Relaxed structures from a DFT study of a C dangling bond (backed by three Si) near the interface of SiO2 on the polar faces of 4H-SiC (model 3)

They can include metastable forms and reference structures, such as a clean host or a free molecule. Learned potentials proposed many of the starting structures, and made any amorphous part.

A reaction's end (C91H8O62Si119, charge +1, net moment 1 μB), relaxed in r2SCAN:
280
Lattice="11.0972 0 0 -0.4268 11.089 0 -0.2774 0.1456 26.3739" pbc="T T T"
C 4.124 4.491 0.587
C 3.262 7.487 0.575
C 0.035 0.05 0.735
C 8.031 0.792 0.657
C 5.027 1.528 0.681
C 1.955 2.178 0.733
C 10.134 3.017 0.713
C 7.139 3.77 0.668
C 1.164 5.207 0.721
C 9.302 6.06 0.657
C 5.501 9.652 0.666
C 0.326 8.168 0.782
C 8.504 8.99 0.806
C 2.41 10.411 0.829
C 6.279 6.711 0.885
Si 3.711 2.749 1.222
Si 9.77 1.25 1.269
Si 6.73 2.014 1.303
Si 0.739 3.489 1.331
Si 5.829 4.971 1.293
Si 2.877 5.74 1.255
Si 7.977 7.244 1.336
Si 4.981 7.96 1.292
Si 4.183 10.887 1.274
Si 8.825 4.144 1.351
Si -0.048 6.446 1.364
Si 2.028 8.662 1.369
Si 10.225 9.449 1.403
Si 7.163 10.191 1.36
Si 1.622 0.541 1.61
C 3.718 2.76 3.15
C 9.727 1.279 3.187
C 6.724 2.022 3.186
C 0.746 3.498 3.216
C 8.858 4.259 3.193
C 5.853 4.978 3.188
C 2.882 5.73 3.163
C -0.104 6.455 3.227
C 8.016 7.218 3.215
C 5 7.948 3.196
C 7.162 10.165 3.228
C 4.164 10.892 3.188
C 2.034 8.668 3.252
C 10.174 9.428 3.273
C 1.611 0.544 3.398
Si 6.295 0.297 3.846
Si 8.433 2.5 3.832
Si 5.429 3.251 3.817
Si 2.46 4.001 3.824
Si 7.561 5.485 3.834
Si 4.577 6.219 3.829
Si 6.714 8.439 3.845
Si 3.34 1.049 3.881
Si 0.311 1.791 3.903
Si 10.577 4.736 3.86
Si 1.614 6.947 3.865
Si 9.726 7.703 3.873
Si 3.735 9.176 3.862
Si 0.765 9.889 3.943
Si 8.875 10.653 3.87
C 6.299 0.295 5.733
C 8.436 2.518 5.721
C 5.439 3.256 5.711
C 2.46 4 5.723
C 10.57 4.74 5.742
C 7.576 5.476 5.721
C 4.584 6.217 5.72
C 6.72 8.428 5.733
C 3.327 1.046 5.764
C 0.319 1.788 5.777
C 1.607 6.95 5.752
C 9.719 7.694 5.757
C 3.736 9.175 5.752
C 0.758 9.902 5.811
C 8.867 10.649 5.756
Si 6.72 2.023 6.349
Si 5.862 4.984 6.349
Si 1.61 0.554 6.407
Si 9.713 1.286 6.383
Si 3.738 2.773 6.37
Si 0.757 3.513 6.386
Si 8.862 4.246 6.357
Si 2.885 5.72 6.375
Si -0.097 6.466 6.39
Si 8.006 7.202 6.368
Si 5.011 7.937 6.372
Si 2.038 8.67 6.411
Si 10.142 9.417 6.413
Si 7.154 10.15 6.372
Si 4.169 10.896 6.385
C 6.721 2.019 8.226
C 3.732 2.773 8.247
C 8.87 4.249 8.232
C 5.862 4.985 8.229
C 8.012 7.202 8.246
C 1.604 0.554 8.294
C 9.714 1.281 8.253
C 0.76 3.514 8.269
C 2.881 5.724 8.261
C -0.092 6.475 8.274
C 5.009 7.933 8.255
C 2.034 8.674 8.295
C 10.143 9.419 8.298
C 7.155 10.14 8.254
C 4.161 10.892 8.261
Si 7.154 3.753 8.838
Si 10.987 0.058 8.933
Si 8.007 0.782 8.865
Si 5.002 1.537 8.875
Si 2.039 2.283 8.923
Si 10.145 3.004 8.878
Si 4.151 4.489 8.89
Si 1.179 5.239 8.916
Si 9.298 5.98 8.884
Si 6.306 6.712 8.871
Si 3.305 7.438 8.926
Si 0.328 8.196 8.949
Si 8.441 8.915 8.924
Si 5.443 9.657 8.888
Si 2.456 10.402 8.921
C 8 0.77 10.734
C 7.159 3.755 10.698
C 6.315 6.715 10.746
C 10.98 0.065 10.841
C 4.992 1.535 10.755
C 2.042 2.289 10.827
C 10.146 2.993 10.754
C 4.144 4.49 10.781
C 1.174 5.242 10.813
C 9.315 5.983 10.766
C 3.296 7.433 10.832
C 8.452 8.905 10.834
C 5.44 9.65 10.769
C 2.452 10.407 10.811
C 0.333 8.21 10.866
Si 6.72 2.022 11.289
Si 8.877 4.247 11.316
Si 5.872 4.986 11.313
Si 1.604 0.56 11.445
Si 9.664 1.293 11.432
Si 0.737 3.517 11.419
Si 8.021 7.159 11.443
Si 5.021 7.919 11.397
Si 7.152 10.138 11.393
Si 4.169 10.892 11.396
Si 3.758 2.78 11.473
Si 2.87 5.703 11.481
Si -0.089 6.479 11.47
Si 2.047 8.698 11.498
Si 10.147 9.438 11.521
C 6.714 2.002 13.097
C 8.903 4.258 13.137
C 5.854 4.991 13.128
C 1.604 0.593 13.326
C 0.706 3.522 13.297
C 5.026 7.886 13.269
C 7.138 10.114 13.265
C 4.188 10.887 13.277
C 9.611 1.303 13.356
C 2.864 5.681 13.439
C -0.065 6.491 13.389
C 8.025 7.115 13.368
C 2.079 8.726 13.432
C 3.79 2.786 13.451
C 10.153 9.464 13.482
Si 6.321 0.337 13.778
Si 3.359 1.028 13.924
Si 0.237 1.799 13.85
Si 8.282 2.658 13.867
Si 5.646 3.304 13.897
Si 10.51 4.763 13.895
Si 7.534 5.27 13.889
Si 4.631 6.144 13.871
Si 6.738 8.357 13.853
Si 2.386 3.918 14.049
Si 1.649 7 14.041
Si 9.713 7.688 14.024
Si 3.852 9.166 13.97
Si 8.776 10.664 14.004
Si 0.806 9.997 14.075
C 7.162 3.733 15.115
O 6.444 0.558 15.394
O 3.424 0.848 15.546
O 0.091 1.869 15.463
O 10.202 4.829 15.525
O 4.854 5.942 15.483
H 9.7 7.656 15.507
O 6.698 8.256 15.478
O 4.22 9.149 15.602
O 8.455 10.678 15.638
O 2.049 3.64 15.682
O 1.776 7.198 15.678
O 1.016 10.246 15.72
H 7.168 3.726 16.201
Si 1.015 2.648 16.531
Si 5.541 8.75 16.503
Si 7.107 11.103 16.458
Si 2.402 0.169 16.602
Si 10.508 4.882 17.112
Si 4.707 6.048 17.08
Si 1.864 6.752 17.232
O 1.707 1.447 17.347
O 6.294 9.955 17.288
O 7.914 1.203 17.465
O 0.005 3.431 17.523
O 0.579 5.881 17.506
O 3.172 5.86 17.494
O 5.198 7.538 17.517
O 5.518 4.871 17.812
O 2.733 10.528 17.816
O 9.319 5.483 18.043
O 1.837 7.85 18.421
Si 7.612 1.666 18.959
O 7.046 3.177 19.015
Si 5.732 4.098 19.211
O 10.515 7.643 19.435
Si 2.599 10.521 19.428
Si 9.637 6.263 19.457
O 4.475 3.166 19.63
O 6.548 0.674 19.694
Si 0.919 8.214 19.718
O 9.009 1.613 19.781
O 1.174 9.822 19.848
O 3.854 9.605 19.919
O 3.086 0.925 20.074
O 8.195 6.663 20.052
O 5.99 5.201 20.365
O 10.437 5.17 20.371
O 5.898 7.858 20.54
Si 3.866 2.17 20.764
Si 6.782 6.535 20.808
Si 4.792 8.928 21.047
O 1.366 7.61 21.17
Si 6.296 0.593 21.304
Si 9.066 1.687 21.385
O 5.05 1.544 21.682
O 2.942 3.035 21.765
O 9.427 3.18 21.848
Si 10.377 4.482 21.826
O 5.595 10.153 21.765
O 10.143 0.654 21.998
O 7.625 1.221 21.994
O 2.818 5.69 22.09
O 3.824 8.129 22.059
Si 2.481 7.266 22.288
O 7.114 6.356 22.399
O 0.713 4.131 22.456
Si 2.316 4.246 22.618
O 9.67 5.545 22.806
O 8.721 9.639 23.248
Si 8.281 5.992 23.436
Si 9.505 11.052 23.429
O 2.026 7.574 23.859
O -0.127 10.992 24.108
O 2.726 4.197 24.208
O 8.694 7.284 24.313
Si 8.051 8.742 24.412
O 9.048 0.827 24.469
O 5.305 4.149 24.592
O 7.825 4.931 24.565
O 6.454 8.592 24.552
O 7.16 2.434 24.653
O 3.957 9.123 24.68
O 5.978 11.092 24.657
O 4.116 6.421 24.772
Si 3.18 7.733 25.035
Si 3.937 4.837 25.092
Si 7.603 0.988 25.172
Si 6.769 3.877 25.181
Si 5.386 9.669 25.185
Si 0.821 0.385 25.547
O 1.354 1.963 25.69
O 8.559 9.421 25.787
O 1.744 10.544 25.78
H 4.756 1.652 25.956
H 9.878 3.173 25.988
H 0.842 5.347 25.995
H 9.268 6.792 26.113
H 0.067 8.333 26.057
H 8.729 5.478 26.229

A reaction's end (C91H8O62Si119, charge +1, net moment 1 μB), relaxed in r2SCAN:
280
Lattice="11.0972 0 0 -0.4268 11.089 0 -0.2774 0.1456 26.3739" pbc="T T T"
H 7.818 4.502 0.192
C 8.057 0.793 0.636
C 7.041 3.787 0.553
C 4.092 4.496 0.589
C 3.284 7.485 0.574
C 0.055 0.05 0.733
C 5.058 1.547 0.684
C 1.974 2.178 0.736
C 10.157 3.002 0.723
C 1.158 5.226 0.738
C 5.517 9.657 0.664
C 9.32 5.962 0.787
C 0.348 8.18 0.778
C 8.527 8.983 0.8
C 2.434 10.42 0.824
C 6.309 6.722 0.883
Si 3.723 2.752 1.234
Si 9.794 1.246 1.266
Si 6.776 2.004 1.288
Si 0.767 3.499 1.337
Si 5.781 5.007 1.279
Si 2.863 5.753 1.266
Si 8.042 7.215 1.328
Si 5.005 7.964 1.292
Si 4.205 10.895 1.275
Si 9.037 4.26 1.428
Si -0.072 6.474 1.371
Si 2.047 8.666 1.363
Si 10.244 9.448 1.4
Si 7.185 10.181 1.353
Si 1.639 0.541 1.61
C 9.745 1.277 3.186
C 6.75 2.036 3.168
C 3.733 2.763 3.155
C 0.762 3.502 3.224
C 8.867 4.238 3.239
C 5.864 4.98 3.174
C 2.894 5.736 3.172
C -0.082 6.466 3.247
C 8.032 7.221 3.22
C 5.016 7.952 3.196
C 2.052 8.673 3.249
C 7.18 10.169 3.223
C 4.182 10.897 3.186
C 10.191 9.429 3.273
C 1.627 0.546 3.398
Si 6.314 0.301 3.837
Si 8.455 2.495 3.845
Si 5.445 3.256 3.812
Si 2.476 4.006 3.831
Si 7.574 5.491 3.835
Si 4.59 6.225 3.829
Si 6.732 8.44 3.843
Si 3.355 1.051 3.884
Si 0.328 1.792 3.906
Si 10.603 4.748 3.882
Si 1.628 6.955 3.874
Si 9.742 7.704 3.882
Si 3.751 9.18 3.861
Si 0.781 9.89 3.943
Si 8.893 10.652 3.87
C 6.314 0.301 5.727
C 8.449 2.513 5.729
C 5.455 3.258 5.707
C 2.475 4.004 5.728
C 7.587 5.479 5.723
C 4.598 6.22 5.721
C 6.734 8.432 5.732
C 3.34 1.049 5.765
C 0.332 1.791 5.78
C 10.586 4.744 5.757
C 1.624 6.956 5.761
C 9.731 7.698 5.766
C 3.751 9.179 5.752
C 0.773 9.904 5.812
C 8.881 10.65 5.756
Si 1.623 0.555 6.409
Si 9.726 1.285 6.388
Si 6.734 2.025 6.352
Si 3.753 2.776 6.371
Si 0.772 3.514 6.392
Si 8.873 4.246 6.36
Si 5.875 4.986 6.35
Si 2.899 5.725 6.379
Si -0.082 6.472 6.397
Si 8.018 7.205 6.37
Si 5.025 7.941 6.372
Si 2.053 8.675 6.415
Si 10.156 9.419 6.416
Si 7.168 10.153 6.37
Si 4.184 10.899 6.384
C 6.731 2.021 8.228
C 3.745 2.775 8.248
C 8.881 4.251 8.235
C 5.873 4.987 8.231
C 8.023 7.205 8.248
C 1.616 0.557 8.296
C 9.727 1.282 8.257
C 0.772 3.516 8.274
C 2.894 5.727 8.264
C -0.08 6.478 8.28
C 5.02 7.936 8.256
C 2.046 8.678 8.298
C 10.155 9.422 8.301
C 7.166 10.143 8.253
C 4.174 10.895 8.261
Si 7.165 3.755 8.84
Si 10.999 0.06 8.937
Si 8.018 0.784 8.867
Si 5.014 1.539 8.877
Si 2.052 2.285 8.925
Si 10.156 3.006 8.88
Si 4.163 4.492 8.893
Si 1.191 5.242 8.919
Si 9.309 5.982 8.886
Si 6.317 6.714 8.873
Si 3.317 7.441 8.928
Si 8.453 8.918 8.924
Si 5.455 9.659 8.888
Si 2.468 10.405 8.922
Si 0.339 8.2 8.953
C 8.009 0.772 10.735
C 7.168 3.757 10.7
C 6.324 6.717 10.748
C -0.107 0.068 10.843
C 5.001 1.537 10.757
C 2.052 2.292 10.828
C 10.155 2.996 10.755
C 4.153 4.492 10.783
C 1.183 5.245 10.815
C 9.324 5.986 10.768
C 3.306 7.436 10.834
C 8.462 8.908 10.834
C 5.449 9.652 10.77
C 2.461 10.409 10.812
C 0.343 8.214 10.868
Si 6.729 2.024 11.29
Si 8.886 4.249 11.317
Si 5.881 4.988 11.316
Si 1.613 0.563 11.447
Si 9.673 1.296 11.433
Si 0.746 3.519 11.418
Si 8.03 7.162 11.444
Si 5.03 7.921 11.399
Si 7.161 10.14 11.394
Si 4.177 10.893 11.397
Si 3.768 2.783 11.476
Si 2.879 5.706 11.483
Si -0.08 6.482 11.471
Si 2.056 8.701 11.5
Si 10.155 9.441 11.524
C 6.722 2.003 13.099
C 8.911 4.26 13.137
C 5.862 4.993 13.13
C 1.611 0.596 13.328
C 0.715 3.525 13.296
C 5.033 7.887 13.272
C 7.145 10.116 13.266
C 4.193 10.888 13.276
C 9.618 1.306 13.356
C 2.87 5.684 13.441
C -0.057 6.494 13.388
C 8.033 7.117 13.369
C 2.085 8.729 13.434
C 3.798 2.788 13.454
C 10.158 9.468 13.486
Si 6.324 0.337 13.773
Si 0.244 1.803 13.849
Si 3.366 1.031 13.925
Si 8.289 2.66 13.867
Si 5.654 3.306 13.899
Si 10.519 4.766 13.891
Si 7.542 5.272 13.89
Si 4.638 6.144 13.874
Si 6.745 8.358 13.853
Si 2.393 3.922 14.05
Si 1.655 7.003 14.044
Si 9.72 7.69 14.025
Si 3.858 9.167 13.972
Si 8.78 10.67 14.008
Si 0.811 10.001 14.077
C 7.17 3.735 15.117
O 6.428 0.549 15.389
O 3.426 0.851 15.548
O 0.093 1.878 15.461
O 10.215 4.834 15.52
O 4.854 5.933 15.486
H 9.707 7.657 15.507
O 6.706 8.256 15.478
O 4.224 9.145 15.605
O 8.45 10.695 15.641
O 2.052 3.649 15.682
O 1.773 7.204 15.681
O 1.015 10.253 15.722
H 7.177 3.728 16.202
Si 1.015 2.66 16.529
Si 5.548 8.744 16.503
Si 7.094 11.107 16.455
Si 2.399 0.179 16.602
Si 10.511 4.89 17.106
Si 4.705 6.042 17.084
Si 1.86 6.764 17.238
O 1.706 1.459 17.345
O 6.295 9.951 17.289
O 7.862 1.223 17.455
O 0.004 3.44 17.523
O 0.578 5.888 17.513
O 3.169 5.874 17.501
O 5.209 7.529 17.514
O 5.5 4.855 17.82
O 2.719 10.547 17.826
O 9.31 5.493 18.017
O 1.827 7.864 18.427
Si 7.566 1.652 18.961
O 7.019 3.169 19.056
Si 5.71 4.103 19.233
Si 9.597 6.289 19.428
O 10.498 7.653 19.422
Si 2.551 10.551 19.436
O 6.491 0.666 19.689
O 4.445 3.191 19.675
Si 0.896 8.232 19.714
O 8.973 1.543 19.76
O 1.125 9.845 19.833
O 3.791 9.629 19.943
O 8.142 6.723 19.958
O 3.042 0.952 20.09
O 5.979 5.226 20.366
O 10.344 5.196 20.382
O 5.84 7.891 20.452
Si 6.749 6.595 20.745
Si 3.832 2.182 20.796
Si 4.747 8.932 21.034
O 1.343 7.641 21.174
Si 6.258 0.579 21.302
Si 9.043 1.628 21.362
O 5.023 1.54 21.697
O 2.911 3.032 21.819
O 9.387 3.129 21.795
Si 10.29 4.458 21.811
O 5.554 10.142 21.77
O 10.133 0.61 21.979
O 7.604 1.173 21.983
O 3.815 8.095 22.048
O 2.757 5.682 22.078
O 7.1 6.496 22.332
Si 2.456 7.263 22.285
O 0.641 4.122 22.41
Si 2.232 4.251 22.621
O 9.55 5.448 22.836
O 8.765 9.593 23.262
Si 8.177 6.005 23.411
Si 9.522 11.021 23.422
O 2.032 7.566 23.865
O -0.108 11.005 24.102
O 2.554 4.252 24.234
O 8.666 7.229 24.336
O 9.055 0.809 24.445
O 7.517 4.956 24.438
Si 8.08 8.706 24.429
O 5.077 3.942 24.525
O 7.157 2.401 24.59
O 6.477 8.585 24.564
O 3.982 9.09 24.674
O 5.979 11.079 24.651
O 4.115 6.372 24.763
Si 6.583 3.801 25.022
Si 3.197 7.707 25.032
Si 7.615 0.966 25.148
Si 3.824 4.803 25.088
Si 5.402 9.652 25.184
Si 0.84 0.387 25.544
O 1.375 1.965 25.695
O 8.583 9.424 25.784
O 1.768 10.551 25.776
H 4.767 1.659 25.96
H 9.899 3.217 26.001
H 0.831 5.368 26.012
H 9.11 6.101 26.071
H 0.07 8.332 26.055

A reaction's end (C91H8O62Si119, charge +1, net moment 1 μB), relaxed in r2SCAN:
280
Lattice="11.0972 0 0 -0.4268 11.089 0 -0.2774 0.1456 26.3739" pbc="T T T"
C 8.049 0.83 0.641
C 4.119 4.484 0.592
C 3.229 7.468 0.558
C 5.539 9.619 0.611
C 0.05 0.052 0.733
C 5.042 1.498 0.689
C 1.962 2.179 0.738
C 10.133 3.024 0.711
C 7.131 3.769 0.659
C 1.142 5.216 0.727
C 9.29 5.971 0.77
C 0.321 8.172 0.773
H 6.325 8.855 0.82
C 8.505 9.002 0.802
C 2.433 10.396 0.828
C 6.28 6.717 0.897
Si 3.716 2.74 1.227
Si 9.798 1.282 1.265
Si 6.74 2.043 1.301
Si 0.728 3.496 1.328
Si 8.845 4.246 1.31
Si 5.838 4.96 1.292
Si 2.848 5.712 1.257
Si 8.036 7.204 1.331
Si 4.89 7.854 1.319
Si 4.18 10.89 1.325
Si -0.112 6.454 1.357
Si 2.007 8.653 1.368
Si 10.236 9.451 1.398
Si 7.273 10.288 1.396
Si 1.633 0.542 1.613
C 9.732 1.278 3.187
C 6.727 2.023 3.186
C 3.722 2.755 3.154
C 0.745 3.497 3.218
C 8.852 4.238 3.201
C 5.854 4.977 3.19
C 2.879 5.726 3.165
C -0.102 6.459 3.237
C 8.014 7.219 3.219
C 4.987 7.947 3.193
C 2.031 8.664 3.25
C 7.162 10.175 3.231
C 4.172 10.882 3.205
C 10.172 9.427 3.271
C 1.615 0.541 3.4
Si 8.44 2.513 3.833
Si 5.433 3.251 3.82
Si 2.455 3.996 3.825
Si 7.573 5.472 3.834
Si 4.574 6.204 3.835
Si 6.719 8.431 3.838
Si 6.301 0.309 3.858
Si 3.337 1.051 3.89
Si 0.313 1.794 3.904
Si 10.563 4.735 3.856
Si 1.603 6.94 3.869
Si 9.727 7.697 3.877
Si 3.723 9.169 3.874
Si 0.762 9.886 3.945
Si 8.889 10.659 3.878
C 6.299 0.295 5.738
C 8.436 2.511 5.727
C 5.441 3.254 5.714
C 2.461 3.998 5.725
C 10.57 4.738 5.746
C 7.576 5.475 5.725
C 4.584 6.216 5.723
C 6.716 8.429 5.727
C 3.328 1.044 5.768
C 0.32 1.786 5.779
C 1.608 6.949 5.756
C 9.717 7.695 5.762
C 3.734 9.173 5.756
C 0.758 9.899 5.812
C 8.867 10.647 5.76
Si 1.608 0.552 6.41
Si 9.712 1.286 6.387
Si 6.724 2.023 6.355
Si 3.74 2.773 6.373
Si 0.756 3.513 6.387
Si 8.863 4.243 6.358
Si 5.865 4.982 6.351
Si 2.884 5.719 6.378
Si -0.098 6.462 6.391
Si 8.005 7.199 6.367
Si 5.011 7.935 6.374
Si 2.035 8.666 6.416
Si 10.142 9.413 6.417
Si 7.155 10.148 6.374
Si 4.169 10.894 6.39
C 6.72 2.018 8.23
C 3.732 2.771 8.249
C 8.87 4.247 8.235
C 5.862 4.984 8.232
C 8.011 7.202 8.247
C 1.604 0.552 8.296
C 9.715 1.279 8.257
C 0.76 3.512 8.271
C 2.881 5.722 8.264
C -0.092 6.473 8.276
C 5.009 7.932 8.256
C 2.033 8.673 8.298
C 10.143 9.418 8.301
C 7.155 10.138 8.255
C 4.162 10.89 8.264
Si 7.155 3.752 8.84
Si 10.987 0.056 8.937
Si 8.007 0.781 8.868
Si 5.003 1.536 8.878
Si 2.039 2.282 8.924
Si 10.145 3.003 8.88
Si 4.152 4.488 8.893
Si 1.179 5.238 8.918
Si 9.297 5.978 8.885
Si 6.307 6.71 8.873
Si 3.305 7.436 8.928
Si 8.441 8.913 8.926
Si 5.444 9.655 8.89
Si 2.456 10.4 8.923
Si 0.327 8.194 8.952
C 8 0.768 10.736
C 7.159 3.754 10.7
C 6.315 6.714 10.748
C 10.98 0.064 10.843
C 4.992 1.534 10.757
C 2.042 2.288 10.828
C 10.146 2.992 10.755
C 4.144 4.489 10.783
C 1.174 5.241 10.814
C 9.314 5.983 10.767
C 3.297 7.432 10.834
C 8.452 8.904 10.835
C 5.44 9.649 10.771
C 2.452 10.405 10.813
C 0.334 8.209 10.868
Si 6.72 2.021 11.291
Si 8.877 4.246 11.318
Si 5.872 4.984 11.315
Si 1.604 0.559 11.447
Si 9.664 1.292 11.434
Si 0.737 3.515 11.419
Si 8.021 7.158 11.444
Si 5.021 7.918 11.399
Si 7.152 10.137 11.395
Si 4.169 10.89 11.398
Si 3.758 2.779 11.475
Si 2.87 5.701 11.482
Si -0.089 6.478 11.471
Si 2.047 8.697 11.5
Si 10.147 9.437 11.524
C 6.714 2.001 13.099
C 8.904 4.258 13.138
C 5.855 4.99 13.13
C 1.605 0.592 13.328
C 0.707 3.521 13.297
C 5.026 7.885 13.271
C 7.138 10.113 13.267
C 4.188 10.886 13.279
C 9.611 1.302 13.357
C 2.864 5.679 13.44
C -0.065 6.49 13.387
C 8.025 7.114 13.37
C 2.079 8.725 13.433
C 3.79 2.785 13.452
C 10.153 9.464 13.485
Si 6.32 0.336 13.779
Si 3.359 1.028 13.924
Si 0.238 1.798 13.85
Si 8.282 2.657 13.868
Si 5.646 3.304 13.899
Si 10.512 4.763 13.894
Si 7.535 5.269 13.891
Si 4.631 6.142 13.873
Si 6.738 8.356 13.854
Si 1.649 6.998 14.041
Si 9.714 7.686 14.025
Si 3.852 9.165 13.972
Si 8.776 10.664 14.007
Si 2.386 3.918 14.05
Si 0.806 9.996 14.077
C 7.162 3.732 15.117
O 6.439 0.556 15.394
O 3.423 0.851 15.547
O 0.09 1.868 15.463
O 10.21 4.831 15.523
O 4.854 5.94 15.484
H 9.701 7.653 15.508
O 6.699 8.257 15.48
O 4.22 9.148 15.604
O 8.453 10.681 15.64
O 2.047 3.64 15.683
O 1.772 7.193 15.677
O 1.016 10.246 15.722
H 7.169 3.726 16.202
Si 1.012 2.649 16.531
Si 5.542 8.749 16.504
Si 7.103 11.105 16.459
Si 2.401 0.172 16.601
Si 10.512 4.883 17.11
Si 4.709 6.047 17.082
Si 1.866 6.752 17.232
O 1.705 1.448 17.348
O 6.293 9.955 17.29
O 7.902 1.21 17.463
O 0 3.43 17.523
O 0.586 5.876 17.514
O 3.175 5.862 17.497
O 5.201 7.537 17.517
O 5.519 4.869 17.814
O 2.735 10.537 17.816
O 9.318 5.492 18.028
O 1.838 7.86 18.41
Si 7.607 1.667 18.96
O 7.045 3.178 19.028
Si 5.734 4.106 19.219
Si 9.633 6.275 19.441
O 10.516 7.653 19.423
Si 2.593 10.534 19.428
O 4.475 3.18 19.646
O 6.542 0.673 19.694
Si 0.919 8.223 19.706
O 9.007 1.602 19.776
O 1.169 9.832 19.841
O 3.845 9.617 19.922
O 8.188 6.688 20.015
O 3.084 0.936 20.076
O 5.997 5.218 20.364
O 10.424 5.18 20.359
O 5.891 7.877 20.505
Si 3.866 2.176 20.773
Si 6.784 6.562 20.787
Si 4.789 8.935 21.037
O 1.372 7.614 21.155
Si 6.296 0.595 21.304
Si 9.069 1.686 21.379
O 5.052 1.546 21.686
O 2.938 3.031 21.781
O 9.424 3.182 21.831
Si 10.363 4.492 21.815
O 5.587 10.156 21.772
O 10.158 0.663 21.992
O 7.631 1.211 21.991
O 2.82 5.687 22.077
O 3.831 8.123 22.052
Si 2.485 7.262 22.269
O 0.704 4.143 22.438
O 7.123 6.421 22.374
Si 2.304 4.25 22.616
O 9.652 5.549 22.791
O 8.755 9.641 23.246
Si 8.267 6.011 23.425
Si 9.527 11.058 23.423
O 2.029 7.566 23.843
O -0.106 11.005 24.108
O 2.699 4.216 24.21
O 8.699 7.285 24.313
Si 8.076 8.739 24.4
O 9.059 0.829 24.458
O 7.755 4.945 24.503
O 6.462 8.608 24.48
O 7.174 2.449 24.643
O 5.271 4.101 24.599
O 5.968 11.121 24.641
O 3.946 9.122 24.67
O 4.124 6.413 24.778
Si 3.175 7.717 25.017
Si 3.925 4.823 25.094
Si 5.393 9.675 25.085
Si 7.616 1.008 25.152
Si 6.759 3.889 25.175
Si 0.838 0.394 25.548
O 1.369 1.969 25.692
O 8.512 9.459 25.781
O 1.77 10.557 25.784
H 4.757 1.623 25.964
H 9.893 3.191 25.987
H 0.815 5.352 26.002
H 0.047 8.331 26.049
H 9.053 6.127 26.056
